Relaxed point defects in AlAgBe2O4 (P-3m1)

Each is one defect in a periodic cell, named by the atoms that it adds and removes. Nearby atoms may have rearranged, and its site needn't be the most stable one. Unless it was free, the lattice is the bulk crystal's, which may come from another functional.

Ag in place of one O atom (Ag13Al12Be24O47, charge +2, atomic moments summing to 0.8 μB), loosely relaxed in r2SCAN+rVV10:
96
Lattice="8.3558 4.8242 0 0 9.6485 0 0 0 10.4773" pbc="T T T"
O 0 1.604 1.026
O 1.393 4.009 0.991
O 4.173 4.001 0.99
O 0 6.41 0.988
O 2.79 6.413 0.99
O 5.566 6.419 0.988
O 1.404 8.821 1.026
O 4.182 8.826 0.991
O 6.964 8.834 0.99
O 2.79 11.243 0.988
O 5.566 11.238 0.99
O 6.952 13.646 1.027
Be 8.352 7.018 2.471
Be 1.919 8.524 2.468
Be 6.439 13.353 2.47
Be 4.084 3.989 2.617
Be 1.423 4.093 2.617
Be 2.845 6.344 2.617
Be 0.001 6.401 2.596
Be 5.555 6.425 2.596
Be 4.27 8.812 2.617
Be 6.929 8.917 2.617
Be 2.798 11.247 2.596
Be 5.509 11.168 2.617
Ag 0.004 9.628 3.029
O 1.411 2.463 3.096
O 2.783 4.808 3.127
O 5.498 4.793 3.096
O 1.44 7.168 3.095
O 4.184 7.216 3.107
O 6.939 7.29 3.095
O 2.853 9.617 3.096
O 5.569 9.634 3.127
O 8.354 9.643 3.11
O 4.167 12.04 3.111
O 6.913 11.994 3.097
Ag 1.385 2.385 5.252
Ag 0 4.808 5.252
Ag 2.785 4.805 5.266
Ag 5.578 4.807 5.255
Ag 1.388 7.227 5.258
Ag 4.182 7.216 5.251
Ag 6.966 7.214 5.256
Ag 2.776 9.629 5.256
Ag 5.57 9.632 5.266
Ag 4.174 12.04 5.253
Ag 6.972 12.056 5.253
Ag -0.001 9.627 5.502
O 1.393 2.386 7.384
O 0.001 4.801 7.369
O 2.787 4.806 7.374
O 5.579 4.81 7.388
O 1.389 7.222 7.39
O 4.175 7.221 7.371
O 6.965 7.211 7.388
O 2.781 9.634 7.388
O 5.572 9.631 7.374
O 4.184 12.046 7.369
O 6.971 12.048 7.385
O 0.002 9.631 7.568
Be 2.789 3.199 7.85
Be 4.178 5.614 7.85
Be 5.568 8.022 7.85
Be 6.965 10.432 7.85
Be 0 3.193 7.857
Be 1.392 5.609 7.85
Be 6.962 5.613 7.903
Be 0.002 8.02 7.902
Be 2.783 8.025 7.858
Be 1.397 10.436 7.902
Be 4.18 10.437 7.851
Be 5.576 12.851 7.858
O 0 3.187 9.505
O 2.791 3.202 9.489
O 1.39 5.604 9.49
O 4.172 5.617 9.49
O 6.955 5.616 9.538
O -0.001 8.014 9.537
O 2.775 8.03 9.505
O 5.563 8.027 9.49
O 1.4 10.441 9.537
O 4.183 10.441 9.49
O 6.964 10.429 9.489
O 5.581 12.854 9.505
Al 0 9.631 10.444
Al 1.414 2.407 10.458
Al 0 4.804 10.464
Al 2.785 4.808 10.457
Al 5.549 4.821 10.457
Al 1.392 7.195 10.457
Al 4.175 7.222 10.464
Al 6.941 7.232 10.457
Al 2.806 9.645 10.457
Al 5.57 9.632 10.457
Al 4.181 12.046 10.464
Al 6.964 12.019 10.458

Ag in place of one Al atom (Ag13Al11Be24O48, charge -2), loosely relaxed in r2SCAN+rVV10:
96
Lattice="8.3558 4.8242 0 0 9.6485 0 0 0 10.4773" pbc="T T T"
Al 1.399 2.424 0
Al 0.003 4.826 0
Al 2.782 4.827 0.001
Al 5.559 4.83 0.002
Al 1.398 7.223 0
Al 4.179 7.234 0
Al 6.955 7.243 0.001
Al 2.798 9.649 0
Al 5.568 9.648 0.001
Al 6.96 12.049 0
Al 4.175 12.057 0
O 2.793 1.613 1.013
O 4.136 4.016 0.985
O 1.41 4.058 0.991
O 0 6.421 1.013
O 2.81 6.401 0.991
O 5.56 6.44 1.016
O 4.218 8.838 0.989
O 6.947 8.882 0.987
O 5.546 11.224 0.988
O 0 1.936 1.084
O 6.677 3.856 1.084
O 1.675 8.681 1.083
Be 2.794 1.615 2.628
Be 1.395 4.022 2.608
Be 4.174 4.025 2.603
Be 6.922 3.998 2.609
Be 2.781 6.432 2.608
Be 5.556 6.44 2.629
Be 8.352 6.478 2.611
Be 1.428 8.825 2.61
Be 4.177 8.848 2.607
Be 6.957 8.846 2.604
Be 8.355 11.245 2.628
Be 5.57 11.254 2.605
O 1.414 2.425 3.141
O 4.188 2.422 3.109
O 2.784 4.826 3.113
O 5.544 4.841 3.14
O 8.352 4.825 3.062
O 1.387 7.212 3.141
O 4.161 7.247 3.109
O 6.937 7.25 3.141
O 5.568 9.65 3.113
O 8.353 9.634 3.11
O 2.804 9.665 3.14
O 6.963 12.034 3.141
Ag 1.398 2.42 5.239
Ag 4.176 2.413 5.239
Ag 0.004 4.819 5.239
Ag 2.782 4.817 5.239
Ag 5.566 4.817 5.24
Ag 8.354 4.822 5.239
Ag 1.395 7.232 5.239
Ag 4.176 7.243 5.24
Ag 6.964 7.243 5.239
Ag 5.565 9.65 5.239
Ag 2.794 9.65 5.239
Ag 6.957 12.061 5.239
O 1.393 2.439 7.337
O 5.551 4.806 7.338
O 1.42 7.224 7.336
O 6.967 7.261 7.337
O 2.81 9.631 7.336
O 6.939 12.047 7.338
O 0.001 4.837 7.369
O 2.788 4.822 7.364
O 4.194 7.226 7.371
O 0.004 9.645 7.414
O 5.572 9.646 7.364
O 4.168 12.052 7.369
Be 0.001 3.227 7.852
Be 2.785 3.219 7.872
Be 1.398 5.627 7.869
Be 4.178 5.624 7.871
Be 6.926 5.649 7.863
Be 0.004 7.995 7.866
Be 2.799 8.032 7.853
Be 5.573 8.042 7.872
Be 4.181 10.448 7.871
Be 1.436 10.473 7.866
Be 6.959 10.451 7.872
Be 5.561 12.857 7.856
O 1.679 0.969 9.391
O 6.679 5.792 9.39
O 0.001 7.71 9.392
O 5.56 3.212 9.471
O 2.811 3.253 9.49
O 1.409 5.59 9.485
O 4.135 5.631 9.488
O 2.795 8.035 9.467
O 5.546 8.075 9.489
O 8.354 8.052 9.467
O 6.945 10.411 9.49
O 4.22 10.456 9.488
Ag 0 -0.001 10.468

Ag in place of one Al atom (Ag13Al11Be24O48, charge -1, atomic moments summing to 0.9 μB), loosely relaxed in r2SCAN+rVV10:
96
Lattice="8.3558 4.8242 0 0 9.6485 0 0 0 10.4773" pbc="T T T"
Ag 0 0 0.001
Al 4.178 2.412 0
Al 0 4.824 0
Al 2.783 4.828 0
Al 5.541 4.811 0.032
Al 4.177 7.236 0
Al 6.953 7.259 0.008
Al 5.572 9.645 0
Al 6.938 12.04 0.025
O 2.795 1.614 0.997
O 0.01 1.84 1.047
O 1.4 4.047 0.985
O 4.126 4.019 0.999
O -0.001 6.424 1.01
O 2.796 6.419 0.988
O 5.564 6.436 1.015
O 1.575 8.747 1.031
O 4.196 8.837 0.982
O 6.952 8.866 0.993
O 5.541 11.212 0.998
O 6.681 13.503 1.103
Be 2.789 1.613 2.616
Be 1.389 4.022 2.61
Be 4.165 4.023 2.622
Be 6.908 3.991 2.638
Be 2.777 6.432 2.616
Be 5.556 6.436 2.639
Be 8.351 6.461 2.622
Be 1.404 8.835 2.621
Be 4.173 8.845 2.609
Be 6.955 8.845 2.62
Be 5.563 11.248 2.621
Be 8.349 11.247 2.632
O 1.403 2.419 3.122
O 4.178 2.417 3.112
O 2.773 4.829 3.114
O 8.343 4.822 3.063
O 1.384 7.227 3.124
O 4.16 7.244 3.11
O 6.945 7.243 3.134
O 5.561 9.642 3.114
O 8.35 9.637 3.11
O 2.787 9.657 3.115
O 5.538 4.839 3.159
O 6.957 12.029 3.157
Ag -0.001 0.001 5.239
Ag 1.392 2.417 5.221
Ag 0.001 4.822 5.239
Ag 2.782 4.828 5.239
Ag 1.393 7.237 5.233
Ag 4.177 7.237 5.239
Ag 6.965 7.235 5.245
Ag 2.79 9.647 5.217
Ag 5.57 9.644 5.239
Ag 4.179 12.059 5.239
Ag 5.568 4.825 5.261
Ag 6.961 12.056 5.257
O 1.398 2.443 7.32
O 1.41 7.23 7.344
O 2.817 9.633 7.319
O 0.005 4.835 7.367
O 2.795 4.83 7.364
O 5.568 4.815 7.362
O 4.195 7.229 7.368
O 6.971 7.245 7.353
O 5.583 9.644 7.364
O 0.012 9.65 7.415
O 4.177 12.056 7.366
O 6.953 12.054 7.356
Be 0.006 3.226 7.845
Be 2.799 8.036 7.839
Be 1.447 10.482 7.84
Be 2.792 3.224 7.857
Be 1.401 5.628 7.857
Be 4.183 5.627 7.869
Be 6.951 5.638 7.857
Be 0.004 8.012 7.856
Be 5.578 8.04 7.861
Be 4.191 10.449 7.855
Be 6.966 10.45 7.868
Be 5.566 12.859 7.861
O 1.675 0.969 9.375
O 6.779 5.726 9.446
O 8.345 12.632 9.431
O 0 3.224 9.468
O 5.56 3.21 9.48
O 2.814 3.26 9.48
O 1.403 5.607 9.484
O 4.159 5.635 9.496
O 2.791 8.037 9.463
O 5.56 8.053 9.489
O 6.956 10.425 9.493
O 4.229 10.454 9.478
Al 2.814 9.662 10.445
Al 1.417 2.433 10.452
Al 1.402 7.213 10.47

Be in place of one O atom (Ag12Al12Be25O47, charge +2), loosely relaxed in r2SCAN+rVV10:
96
Lattice="8.3558 4.8242 0 0 9.6485 0 0 0 10.4773" pbc="T T T"
Al 4.184 2.417 0.029
Al 2.785 4.825 0.027
Al 4.169 7.241 0.028
Al 5.569 9.649 0.027
Al 8.355 9.64 0.029
Al 1.415 2.42 0.056
Al 5.553 4.839 0.057
Al 1.388 7.214 0.056
Al 6.94 7.242 0.056
Al 2.803 9.664 0.056
Al 6.965 12.039 0.056
O 2.783 1.606 1.034
O 1.388 4.02 1.028
O 4.179 4.017 1.028
O -0.001 6.436 1.033
O 2.786 6.436 1.029
O 5.57 6.432 1.033
O 4.174 8.841 1.029
O 6.966 8.844 1.027
O 5.568 11.26 1.029
O 0 1.558 1.098
O 7.006 4.046 1.099
O 1.348 8.87 1.098
Be 8.355 4.824 1.498
Be 2.8 1.618 2.659
Be 6.658 3.848 2.672
Be 4.115 4.006 2.659
Be 1.407 4.081 2.66
Be 2.827 6.388 2.661
Be 5.55 6.444 2.658
Be 8.353 6.784 2.671
Be 1.697 8.669 2.671
Be 4.237 8.829 2.661
Be 6.944 8.905 2.659
Be 5.525 11.213 2.66
Be 8.355 11.237 2.659
O 1.419 2.472 3.147
O 5.5 4.822 3.141
O 1.429 7.181 3.141
O 6.931 7.299 3.141
O 2.851 9.645 3.143
O 6.925 12.007 3.145
O 4.169 2.41 3.15
O 2.782 4.823 3.151
O 4.182 7.234 3.15
O 5.569 9.65 3.151
O 8.353 9.656 3.15
Ag 0.003 0.003 4.294
Ag 1.374 2.379 5.276
Ag 4.176 2.412 5.288
Ag 2.784 4.821 5.284
Ag 5.603 4.818 5.273
Ag 4.181 7.237 5.289
Ag 6.976 7.209 5.273
Ag 1.382 7.267 5.272
Ag 2.752 9.642 5.274
Ag 5.567 9.65 5.285
Ag 8.355 9.655 5.287
Ag 6.975 12.098 5.274
O 1.402 2.427 7.383
O 4.186 2.416 7.419
O 0 4.814 7.42
O 2.786 4.824 7.41
O 5.554 4.823 7.384
O 1.404 7.22 7.384
O 4.171 7.24 7.422
O 6.956 7.252 7.383
O 2.804 9.647 7.383
O 5.572 9.648 7.41
O 6.955 12.045 7.384
O 0.002 9.647 7.582
Be 6.851 5.693 7.761
Be 0.001 7.911 7.762
Be 1.505 10.516 7.761
Be -0.001 3.218 7.89
Be 2.804 3.234 7.893
Be 5.568 3.215 7.89
Be 1.398 5.603 7.894
Be 4.155 5.635 7.894
Be 2.789 8.038 7.889
Be 5.553 8.056 7.894
Be 6.958 10.427 7.895
Be 4.202 10.459 7.893
Al 8.354 4.825 9.386
O 1.484 0.857 9.486
O 2.793 3.221 9.53
O 1.39 5.619 9.531
O 4.169 5.633 9.531
O 6.871 5.68 9.484
O 5.562 8.045 9.531
O 2.74 8.067 9.55
O 6.963 10.444 9.531
O 4.185 10.458 9.53
O 8.355 12.759 9.486
O -0.001 3.164 9.551
O 5.613 3.242 9.55

Be in place of one O atom (Ag12Al12Be25O47, charge +4), loosely relaxed in r2SCAN+rVV10:
96
Lattice="8.3558 4.8242 0 0 9.6485 0 0 0 10.4773" pbc="T T T"
Al 1.42 2.424 0.036
Al 4.191 2.42 0.031
Al 2.785 4.825 0.031
Al 5.545 4.843 0.036
Al 1.387 7.205 0.036
Al 4.164 7.243 0.031
Al 6.933 7.249 0.036
Al 5.57 9.65 0.031
Al 8.354 9.634 0.031
Al 2.809 9.667 0.036
Al 6.967 12.03 0.036
O 2.775 1.603 1.023
O 1.386 4.01 1.038
O 4.188 4.02 1.037
O 2.779 6.442 1.037
O 5.58 6.427 1.023
O 4.166 8.845 1.036
O 6.968 8.835 1.037
O 5.576 11.267 1.038
O 8.355 11.268 1.024
O 0 1.546 1.125
O 7.017 4.051 1.123
O 1.338 8.876 1.12
Be 8.355 4.826 1.263
Be 2.79 1.611 2.642
Be 6.51 3.763 2.584
Be 0.001 6.426 2.643
Be 5.562 6.438 2.642
Be 8.352 6.955 2.585
Be 1.843 8.584 2.582
Be 4.092 4.001 2.662
Be 1.414 4.106 2.662
Be 2.845 6.372 2.662
Be 4.26 8.823 2.661
Be 6.937 8.929 2.662
Be 5.508 11.196 2.662
O 4.189 7.23 3.149
O 1.395 2.441 3.163
O 4.161 2.406 3.154
O 2.782 4.825 3.163
O 5.538 4.817 3.158
O 1.413 7.217 3.157
O 6.953 7.27 3.157
O 2.811 9.641 3.158
O 5.568 9.651 3.163
O 8.354 9.666 3.154
O 6.939 12.044 3.162
Ag 8.354 4.823 5.127
Ag 1.38 2.408 5.266
Ag 2.785 4.821 5.295
Ag 5.573 4.82 5.267
Ag 1.402 7.244 5.268
Ag 4.178 7.228 5.289
Ag 6.968 7.238 5.268
Ag 2.781 9.641 5.267
Ag 8.353 9.649 5.289
Ag 5.575 9.659 5.295
Ag 4.176 12.056 5.289
Ag 6.959 12.075 5.266
O 1.411 2.436 7.368
O 0.001 4.81 7.415
O 2.786 4.822 7.408
O 5.539 4.825 7.373
O 1.41 7.205 7.375
O 4.168 7.242 7.418
O 6.946 7.263 7.375
O 2.82 9.649 7.374
O 5.572 9.648 7.408
O 6.951 12.032 7.366
O 4.191 12.066 7.413
O 0.002 9.647 7.486
Be 6.786 5.731 7.754
Be 0.003 7.837 7.752
Be 1.569 10.551 7.752
Be 2.818 3.244 7.894
Be 5.565 3.214 7.886
Be 1.402 5.586 7.896
Be 4.138 5.643 7.894
Be 2.793 8.035 7.888
Be 8.354 8.047 7.886
Be 5.538 8.068 7.895
Be 6.955 10.409 7.894
Be 4.219 10.464 7.895
Al 0 0 9.239
O 1.472 0.852 9.469
O 2.797 3.22 9.532
O 1.388 5.613 9.533
O 4.166 5.637 9.532
O 6.882 5.675 9.471
O 5.556 8.046 9.533
O 6.965 10.439 9.531
O 4.187 10.463 9.533
O 8.354 12.771 9.47
O 5.621 3.245 9.55
O 8.355 7.982 9.55
O 2.734 8.069 9.552

Be in place of one O atom (Ag12Al12Be25O47, charge -2, atomic moments summing to 1.6 μB), loosely relaxed in r2SCAN+rVV10:
96
Lattice="8.3558 4.8242 0 0 9.6485 0 0 0 10.4773" pbc="T T T"
O 6.945 4.011 0.948
O 8.355 6.453 0.946
O 1.41 8.834 0.944
O 2.807 1.622 0.959
O 1.397 4.036 0.957
O 4.163 4.015 0.959
O 2.797 6.421 0.957
O 5.551 6.444 0.958
O 4.194 8.841 0.957
O 6.961 8.861 0.959
O 5.559 11.246 0.958
O 8.355 11.232 0.959
Be 6.804 3.93 2.51
Be 8.354 6.622 2.506
Be 1.562 8.746 2.499
Be 2.782 1.608 2.581
Be 1.397 4.047 2.591
Be 4.152 4.016 2.593
Be -0.001 6.434 2.581
Be 2.804 6.414 2.591
Be 5.567 6.435 2.58
Be 4.202 8.837 2.591
Be 6.953 8.871 2.593
Be 5.551 11.241 2.592
O 1.41 2.458 2.985
O 5.523 4.822 2.994
O 1.421 7.2 2.993
O 6.941 7.281 2.994
O 2.831 9.642 2.991
O 6.934 12.023 2.988
O 4.17 2.412 3.074
O 2.783 4.824 3.077
O 4.18 7.235 3.062
O 5.569 9.652 3.077
O 8.352 9.655 3.071
Be 0.024 9.648 3.756
Ag 1.357 2.361 5.215
Ag 4.168 2.409 5.224
Ag 2.778 4.82 5.222
Ag 5.616 4.831 5.217
Ag 4.173 7.238 5.226
Ag 6.977 7.188 5.217
Ag 1.354 7.284 5.218
Ag 2.723 9.65 5.217
Ag 5.566 9.652 5.222
Ag 8.352 9.651 5.224
Ag 6.987 12.108 5.215
Ag 8.345 4.824 5.706
O 0.003 4.824 7.373
O 2.787 4.823 7.363
O 5.564 4.825 7.443
O 1.398 7.228 7.446
O 4.18 7.235 7.385
O 6.959 7.241 7.442
O 2.795 9.647 7.448
O 5.573 9.648 7.363
O 4.18 12.058 7.371
O 6.961 12.051 7.449
O 1.4 2.419 7.451
O 0.001 9.647 7.725
Be 2.778 3.211 7.842
Be 1.395 5.637 7.842
Be 4.186 5.623 7.843
Be 5.579 8.035 7.843
Be 4.171 10.446 7.842
Be 6.965 10.46 7.842
Be 1.409 0.814 7.935
Be 0.002 3.207 7.856
Be 6.947 5.637 7.936
Be -0.001 8.02 7.936
Be 2.78 8.043 7.86
Be 5.579 12.867 7.856
O 1.426 0.823 9.548
O 0 3.225 9.496
O 2.794 3.226 9.481
O 5.563 3.212 9.496
O 1.394 5.615 9.48
O 4.166 5.63 9.481
O 6.929 5.648 9.547
O -0.001 8.002 9.548
O 2.792 8.037 9.498
O 5.562 8.049 9.481
O 6.959 10.441 9.481
O 4.19 10.458 9.48
Al 1.404 2.426 10.465
Al 4.179 2.413 10.454
Al -0.001 4.823 10.454
Al 2.786 4.826 10.45
Al 5.552 4.829 10.465
Al 8.354 4.825 10.463
Al 1.399 7.218 10.465
Al 4.178 7.237 10.454
Al 6.95 7.251 10.464
Al 5.57 9.647 10.451
Al 2.805 9.653 10.465
Al 6.958 12.044 10.465

Be in place of one O atom (Ag12Al12Be25O47, charge -4), relaxed in r2SCAN+rVV10:
96
Lattice="8.3558 4.8242 0 0 9.6485 0 0 0 10.4773" pbc="T T T"
O 2.808 1.622 0.941
O 1.395 4.044 0.942
O 4.154 4.012 0.949
O 6.945 4.013 0.935
O -0.001 6.406 0.939
O 2.793 6.417 0.943
O 5.547 6.445 0.937
O 8.352 6.449 0.936
O 1.401 8.839 0.939
O 4.194 8.844 0.942
O 6.957 8.867 0.949
O 5.548 11.243 0.942
Be -0.001 1.813 2.499
Be 6.782 3.916 2.498
Be 1.56 8.747 2.5
Be 2.778 1.613 2.567
Be 1.396 4.046 2.576
Be 4.149 4.019 2.583
Be 2.799 6.42 2.579
Be 5.561 6.436 2.561
Be 4.195 8.836 2.578
Be 6.95 8.868 2.583
Be 5.55 11.238 2.577
Be 8.347 11.257 2.565
O 1.416 2.47 2.92
O 5.509 4.826 2.934
O 1.416 7.198 2.941
O 6.932 7.285 2.938
O 2.832 9.646 2.938
O 6.924 12.007 2.918
O 4.169 2.412 3.04
O 2.778 4.827 3.046
O 4.174 7.237 3.001
O 5.564 9.651 3.046
O 8.351 9.654 3.029
Be 8.326 4.832 3.741
Ag 1.357 2.317 5.207
Ag 0.012 4.818 5.228
Ag 2.797 4.817 5.226
Ag 5.669 4.816 5.214
Ag 4.197 7.227 5.23
Ag 7.019 7.165 5.215
Ag 1.375 7.287 5.216
Ag 2.729 9.644 5.214
Ag 5.587 9.648 5.226
Ag 4.193 12.058 5.227
Ag 7.029 12.143 5.207
Ag 0.027 9.639 5.701
O 4.178 2.411 7.406
O 0.001 4.825 7.418
O 2.787 4.823 7.395
O 4.179 7.236 7.448
O 5.573 9.649 7.396
O 1.399 2.423 7.513
O 5.561 4.827 7.501
O 1.399 7.229 7.498
O 6.958 7.244 7.499
O 2.796 9.646 7.5
O 6.958 12.049 7.514
O 0 0.001 7.744
Be 1.414 0.821 7.947
Be 0.002 3.204 7.872
Be 2.772 3.208 7.854
Be 1.392 5.642 7.852
Be 4.19 5.626 7.858
Be 6.94 5.641 7.945
Be 2.778 8.045 7.876
Be 5.579 8.031 7.857
Be 4.166 10.445 7.851
Be 6.964 10.467 7.856
Be 8.351 12.838 7.946
Be 5.584 12.87 7.87
O 2.796 3.227 9.492
O 5.559 3.214 9.513
O 1.393 5.614 9.488
O 4.159 5.629 9.496
O 2.785 8.04 9.519
O 8.351 8.049 9.515
O 5.56 8.054 9.495
O 6.957 10.437 9.494
O 4.19 10.46 9.487
O 1.418 0.822 9.562
O 6.932 5.646 9.559
O 8.353 12.834 9.561
Al 2.782 4.825 10.449
Al 5.567 9.649 10.449
Al 1.403 2.429 10.466
Al 4.176 2.414 10.451
Al 5.547 4.829 10.466
Al 8.352 4.826 10.468
Al 1.395 7.218 10.466
Al 4.173 7.239 10.452
Al 6.947 7.253 10.466
Al 8.353 9.648 10.451
Al 2.803 9.654 10.466
Al 6.953 12.042 10.466

Be in place of one O atom (Ag12Al12Be25O47, charge +3, atomic moments summing to 0.7 μB), loosely relaxed in r2SCAN+rVV10:
96
Lattice="8.3558 4.8242 0 0 9.6485 0 0 0 10.4773" pbc="T T T"
Al 1.417 2.421 0.045
Al 4.188 2.419 0.032
Al -0.001 4.811 0.032
Al 2.784 4.824 0.031
Al 5.549 4.842 0.045
Al 1.387 7.21 0.045
Al 4.166 7.243 0.032
Al 6.937 7.245 0.045
Al 5.57 9.649 0.031
Al 2.805 9.666 0.045
Al 6.968 12.035 0.045
O 2.777 1.604 1.026
O 1.387 4.014 1.033
O 4.184 4.019 1.032
O -0.001 6.442 1.026
O 2.782 6.439 1.032
O 5.578 6.428 1.025
O 4.17 8.844 1.032
O 6.967 8.84 1.032
O 5.573 11.264 1.033
O -0.001 1.55 1.125
O 7.013 4.05 1.125
O 1.342 8.874 1.124
Be 8.355 4.825 1.334
Be 2.794 1.614 2.649
Be 6.56 3.791 2.626
Be -0.001 6.421 2.649
Be 5.557 6.441 2.648
Be 8.352 6.896 2.626
Be 1.793 8.613 2.625
Be 4.1 4.003 2.66
Be 1.412 4.096 2.661
Be 2.838 6.377 2.661
Be 4.252 8.826 2.661
Be 6.939 8.92 2.66
Be 5.514 11.202 2.661
O 5.518 4.817 3.149
O 1.423 7.2 3.149
O 4.187 7.231 3.149
O 6.943 7.286 3.149
O 4.163 2.406 3.151
O 1.405 2.458 3.153
O 2.782 4.825 3.157
O 2.831 9.641 3.15
O 5.568 9.651 3.157
O 8.353 9.664 3.15
O 6.929 12.026 3.152
Ag 0 0 4.747
Ag 1.381 2.394 5.274
Ag 4.166 2.408 5.289
Ag 2.785 4.819 5.291
Ag 5.586 4.825 5.273
Ag 4.189 7.23 5.29
Ag 6.97 7.224 5.272
Ag 1.384 7.25 5.273
Ag 2.767 9.649 5.273
Ag 5.572 9.651 5.291
Ag 8.354 9.658 5.289
Ag 6.974 12.079 5.273
O 1.409 2.434 7.382
O 0.001 4.811 7.42
O 2.787 4.823 7.412
O 5.543 4.824 7.384
O 1.408 7.21 7.385
O 4.168 7.242 7.422
O 6.949 7.26 7.385
O 2.815 9.648 7.385
O 5.572 9.648 7.412
O 6.952 12.035 7.382
O 4.19 12.066 7.419
O 0.002 9.647 7.502
Be 6.816 5.714 7.739
Be 0.002 7.87 7.738
Be 1.54 10.535 7.738
Be -0.001 3.221 7.89
Be 2.812 3.239 7.896
Be 5.567 3.214 7.89
Be 1.401 5.593 7.897
Be 4.145 5.64 7.897
Be 2.791 8.036 7.891
Be 5.544 8.063 7.897
Be 6.957 10.417 7.896
Be 4.212 10.463 7.897
Al 8.355 4.824 9.267
O 1.47 0.85 9.479
O 2.796 3.219 9.534
O 1.389 5.617 9.535
O 4.168 5.636 9.535
O 6.883 5.674 9.479
O 5.558 8.044 9.535
O 6.965 10.441 9.534
O 4.186 10.461 9.535
O 8.355 12.773 9.479
O 5.619 3.245 9.555
O 8.355 7.984 9.555
O 2.736 8.069 9.555

Be in place of one O atom (Ag12Al12Be25O47, charge +1, atomic moments summing to 0.6 μB), loosely relaxed in r2SCAN+rVV10:
96
Lattice="8.3558 4.8242 0 0 9.6485 0 0 0 10.4773" pbc="T T T"
Al 4.184 2.416 0.03
Al -0.001 4.816 0.029
Al 2.784 4.825 0.029
Al 4.17 7.241 0.029
Al 5.57 9.649 0.029
Al 1.411 2.42 0.055
Al 5.553 4.837 0.055
Al 1.389 7.216 0.055
Al 6.943 7.244 0.055
Al 2.801 9.662 0.055
Al 6.966 12.04 0.055
O 2.786 1.609 1.03
O 1.389 4.022 1.027
O 4.177 4.016 1.026
O -0.001 6.431 1.03
O 2.788 6.435 1.026
O 5.568 6.433 1.029
O 4.177 8.841 1.026
O 6.966 8.847 1.026
O 5.567 11.259 1.027
O 7.004 4.045 1.066
O 8.355 6.384 1.067
O 1.35 8.869 1.067
Be -0.001 0 1.543
Be 2.796 1.616 2.657
Be 6.698 3.87 2.661
Be 4.123 4.007 2.661
Be 1.404 4.073 2.661
Be 2.823 6.395 2.661
Be 5.555 6.441 2.656
Be 8.353 6.737 2.661
Be 1.654 8.693 2.662
Be 4.228 8.83 2.661
Be 6.947 8.899 2.661
Be 5.53 11.22 2.661
Be 8.354 11.243 2.657
O 4.168 2.409 3.148
O 1.416 2.473 3.122
O 2.783 4.824 3.147
O 5.502 4.818 3.119
O 1.43 7.183 3.12
O 4.184 7.233 3.148
O 6.934 7.299 3.118
O 2.85 9.642 3.121
O 5.568 9.651 3.147
O 8.353 9.659 3.148
O 6.923 12.009 3.122
Ag 0 0.001 4.231
Ag 1.357 2.359 5.274
Ag 4.175 2.411 5.287
Ag -0.001 4.825 5.287
Ag 2.783 4.82 5.286
Ag 5.632 4.819 5.271
Ag 4.178 7.236 5.289
Ag 6.993 7.187 5.27
Ag 1.37 7.29 5.271
Ag 2.726 9.645 5.272
Ag 5.57 9.653 5.286
Ag 6.985 12.123 5.273
O 1.403 2.43 7.404
O 0.001 4.817 7.424
O 2.786 4.823 7.415
O 5.55 4.821 7.402
O 1.406 7.218 7.403
O 4.174 7.238 7.425
O 6.955 7.255 7.403
O 2.808 9.646 7.403
O 5.572 9.648 7.415
O 6.952 12.043 7.403
O 4.184 12.063 7.423
O 0.002 9.648 7.643
Be 6.866 5.684 7.767
Be 0.001 7.927 7.769
Be 1.491 10.508 7.769
Be 0 3.217 7.89
Be 2.798 3.229 7.895
Be 5.569 3.215 7.89
Be 1.399 5.61 7.894
Be 4.161 5.631 7.894
Be 2.788 8.038 7.891
Be 5.56 8.053 7.894
Be 6.958 10.435 7.894
Be 4.196 10.455 7.894
Al 8.354 4.824 9.448
O 1.489 0.86 9.493
O 2.794 3.222 9.534
O 5.606 3.237 9.55
O 1.392 5.617 9.533
O 4.167 5.634 9.534
O 6.863 5.685 9.492
O 5.56 8.047 9.534
O 6.962 10.441 9.533
O 4.187 10.458 9.534
O 8.355 12.752 9.493
O 8.355 7.999 9.55
O 2.748 8.061 9.55
